Relaxed structures: Fm-3m HfB12(100) on Cmcm ZrSi(010)

1 cell of HfB12(100) on 2 of ZrSi(010), with [01-1] along [101]; the film is strained by +2.2% and +1.9% in the plane and −1.0% along its normal. The learned potential PET-MAD placed the film on the substrate, for up to three pairs of terminations. DFT then relaxed up to 6 Å on each side of the interface, with the rest of the substrate held and the rest of the film rigid, and the same atoms of each slab alone.

The interface (36 B, 3 Hf, 12 Si and 12 Zr atoms), relaxed in r2SCAN+rVV10:
63
Lattice="3.7506 3.7628 0 -3.7506 3.7628 0 0 0 38.4" pbc="T T F"
Si -2.815 3.761 7.014
Si 0.936 3.761 7.014
Zr -0.939 1.88 7.527
Zr -0.939 5.642 7.527
Zr -2.813 3.762 9.712
Zr 0.937 3.762 9.712
Si -0.938 1.882 10.313
Si -0.938 5.645 10.313
Si 0.938 1.881 11.874
Si 0.938 5.644 11.874
Zr -0.938 3.763 12.546
Zr 2.813 3.763 12.546
Zr 0.938 1.881 14.624
Zr 0.938 5.644 14.624
Si -0.938 3.763 15.296
Si 2.813 3.763 15.296
Si 0.938 3.77 16.833
Si -2.813 3.78 16.855
Zr -0.939 1.9 17.503
Zr -0.936 5.663 17.503
Zr 0.939 3.689 19.569
Zr -2.812 3.859 19.648
Si -1.126 1.863 20.266
Si -0.746 5.626 20.266
B -1.342 3.219 21.834
B -0.53 6.982 21.834
B -0.065 4.343 21.87
B 1.944 4.343 21.87
Hf 0.94 2.046 22.256
B -2.811 3.301 22.875
B -1.523 1.962 23.076
B -0.349 5.725 23.076
B 0.94 4.542 23.255
B -2.811 4.42 24.235
B -0.334 1.946 24.316
B -1.538 5.709 24.316
B 0.94 3.255 24.389
B -0.288 0.631 25.548
B -1.584 4.393 25.548
B -0.37 3.195 25.589
B 2.248 3.195 25.589
Hf 0.94 5.663 25.585
B -0.329 1.924 26.828
B 0.939 3.194 26.828
B -2.812 4.415 26.832
B -1.542 5.686 26.828
B -1.53 1.923 28.02
B -2.81 3.185 28.027
B 0.942 4.42 28.028
B -0.335 5.685 28.016
Hf 0.939 1.917 29.009
B -1.507 3.17 29.278
B -0.365 4.444 29.278
B 2.247 4.44 29.278
B -0.363 6.926 29.279
B 0.942 4.208 30.447
B -2.812 3.394 30.453
B -1.879 1.923 30.692
B 0.014 5.684 30.696
B 0.939 1.084 31.394
B 0.945 2.759 31.383
B -0.472 1.921 31.482
B -1.395 5.676 31.479

The strained slab of Fm-3m HfB12(100) alone (36 B and 3 Hf atoms), relaxed in r2SCAN+rVV10:
39
Lattice="3.7506 3.7628 0 -3.7506 3.7628 0 0 0 23.04" pbc="T T F"
B 0.032 4.436 6.683
B 1.848 4.436 6.683
B -1.288 3.399 6.91
B 3.169 3.397 6.909
Hf 0.941 2.139 7.107
B -2.81 3.454 7.735
B -1.516 2.007 7.872
B -0.353 5.77 7.873
B 0.941 4.599 8.152
B -2.81 4.499 9.11
B -0.336 2.002 9.153
B -1.534 5.766 9.154
B 0.94 3.298 9.258
B -0.288 0.685 10.408
B -0.386 3.224 10.445
B 2.266 3.224 10.446
B -1.582 4.447 10.408
Hf 0.941 5.7 10.599
B -0.329 1.964 11.699
B 0.94 3.234 11.699
B -2.811 4.455 11.703
B -1.541 5.726 11.699
B -1.529 1.963 12.891
B -2.809 3.225 12.898
B 0.942 4.46 12.899
B -0.335 5.725 12.887
Hf 0.94 1.957 13.88
B -1.507 3.21 14.149
B -0.364 4.484 14.149
B 2.247 4.48 14.149
B -0.363 6.966 14.15
B -2.811 3.435 15.324
B 0.942 4.248 15.318
B -1.878 1.964 15.563
B 0.015 5.724 15.567
B 0.939 1.124 16.265
B 0.946 2.799 16.255
B -0.471 1.961 16.353
B -1.394 5.716 16.35

The interface (36 B, 3 Hf, 12 Si and 12 Zr atoms), relaxed in r2SCAN+rVV10:
63
Lattice="3.7506 3.7628 0 -3.7506 3.7628 0 0 0 38.4" pbc="T T F"
Si -2.815 3.761 7.149
Si 0.936 3.761 7.149
Zr -0.939 1.88 7.661
Zr -0.939 5.642 7.661
Zr -2.813 3.762 9.847
Zr 0.937 3.762 9.847
Si -0.938 1.882 10.448
Si -0.938 5.645 10.448
Si 0.938 1.881 12.009
Si 0.938 5.644 12.009
Zr -0.938 3.763 12.681
Zr 2.813 3.763 12.681
Zr 0.938 1.881 14.758
Zr 0.938 5.644 14.758
Si -0.938 3.763 15.431
Si 2.813 3.763 15.431
Si -2.811 3.77 16.967
Si 0.94 3.76 17.028
Zr -0.934 1.882 17.65
Zr -0.932 5.647 17.65
Zr -2.792 3.842 19.619
Si -1.054 1.86 20.336
Si -0.782 5.627 20.333
Zr 0.954 3.582 20.642
B 0.954 5.966 21.637
B 0.951 1.132 21.696
B -1.462 3.546 21.658
B 3.369 3.545 21.658
B 0.955 2.285 22.906
B -0.313 3.559 22.886
B 2.222 3.559 22.888
B 0.955 4.821 22.878
Hf -2.797 3.533 23.785
B -0.332 2.295 24.129
B 2.242 2.292 24.129
B -0.31 4.845 24.125
B 2.22 4.848 24.125
B 0.956 2.296 25.367
B -0.309 3.571 25.377
B 2.222 3.571 25.375
B 0.956 4.835 25.383
B 0.955 1.085 26.534
B -1.528 3.575 26.533
B 3.44 3.574 26.533
B 0.955 6.064 26.53
B -0.324 1.095 27.773
B -1.515 2.293 27.771
Hf 0.957 3.573 27.823
B -1.514 4.857 27.773
B -0.323 6.053 27.773
B 0.955 1.096 29.007
B -1.511 3.575 29.006
B 3.421 3.575 29.003
B 0.956 6.05 29.006
B 0.956 2.267 30.279
B -0.339 3.574 30.28
B 2.252 3.574 30.277
B 0.956 4.875 30.274
Hf -2.798 3.572 31.03
B -0.356 2.259 31.381
B -0.348 4.89 31.384
B 2.26 4.884 31.386
B -1.483 6.025 31.38

The strained slab of Fm-3m HfB12(100) alone (36 B and 3 Hf atoms), relaxed in r2SCAN+rVV10:
39
Lattice="3.7506 3.7628 0 -3.7506 3.7628 0 0 0 23.04" pbc="T T F"
B 1.001 1.252 6.8
B -3.59 3.617 6.809
B -1.91 3.617 6.808
B 1.001 5.982 6.8
B 1.001 2.671 7.577
B 1.001 4.563 7.578
B -0.465 3.617 7.779
B 2.467 3.617 7.779
B -0.254 2.327 8.974
B 2.255 2.326 8.973
B -0.255 4.908 8.973
B 2.256 4.909 8.972
Hf -2.75 3.619 9.283
B 1.001 2.311 10.214
B 1.001 4.925 10.212
B -0.24 3.619 10.252
B 2.241 3.618 10.252
B 1 1.129 11.421
B -1.483 3.619 11.419
B 3.485 3.618 11.419
B 1 6.108 11.417
B -0.279 1.139 12.659
B -1.47 2.337 12.657
Hf 1.002 3.617 12.709
B -1.469 4.9 12.659
B -0.278 6.097 12.659
B 1 1.14 13.893
B -1.465 3.619 13.892
B 3.466 3.619 13.89
B 1.001 6.094 13.892
B 1.001 2.311 15.165
B -0.294 3.618 15.166
B 2.297 3.617 15.163
B 1.001 4.919 15.161
Hf -2.753 3.616 15.916
B -0.311 2.303 16.267
B -0.303 4.934 16.27
B 2.305 4.928 16.272
B -1.438 6.069 16.267
